Relaxed crystal structures

La2Au (P-62m), relaxed in r2SCAN:
{"group": "P-62m", "cell": {"a": 8.672, "c": 4.139}, "sites": [["La", "3f", 0.4089, 0, 0], ["Au", "1a", 0, 0, 0], ["Au", "2d", "1/3", "2/3", 0.5], ["La", "3g", 0.7363, 0, 0.5]]}

Lu2Au (P-62m), no spin, relaxed in r2SCAN:
{"group": "P-62m", "cell": {"a": 7.313, "c": 4.744}, "sites": [["Lu", "3f", 0.4082, 0, 0], ["Au", "1a", 0, 0, 0], ["Au", "2d", "1/3", "2/3", 0.5], ["Lu", "3g", 0.7413, 0, 0.5]]}

Au6In2Ga (P-62m), relaxed in r2SCAN:
{"group": "P-62m", "cell": {"a": 8.049, "c": 2.952}, "sites": [["Au", "3f", 0.3827, 0, 0], ["Ga", "1a", 0, 0, 0], ["In", "2d", "1/3", "2/3", 0.5], ["Au", "3g", 0.7256, 0, 0.5]]}

LaAu2 (P-62m), no spin, relaxed in r2SCAN:
{"group": "P-62m", "cell": {"a": 7.918, "c": 3.948}, "sites": [["La", "3f", 0.3903, 0, 0], ["Au", "1a", 0, 0, 0], ["Au", "2d", "1/3", "2/3", 0.5], ["Au", "3g", 0.7262, 0, 0.5]]}

LaAu2 (P6/mmm), no spin, relaxed in r2SCAN:
{"group": "P6/mmm", "cell": {"a": 4.757, "c": 3.718}, "sites": [["La", "1a", 0, 0, 0], ["Au", "2d", "1/3", "2/3", 0.5]]}

LaAu2 (P-62m), relaxed in r2SCAN:
{"group": "P-62m", "cell": {"a": 7.918, "c": 3.948}, "sites": [["La", "3f", 0.3903, 0, 0], ["Au", "1a", 0, 0, 0], ["Au", "2d", "1/3", "2/3", 0.5], ["Au", "3g", 0.7262, 0, 0.5]]}
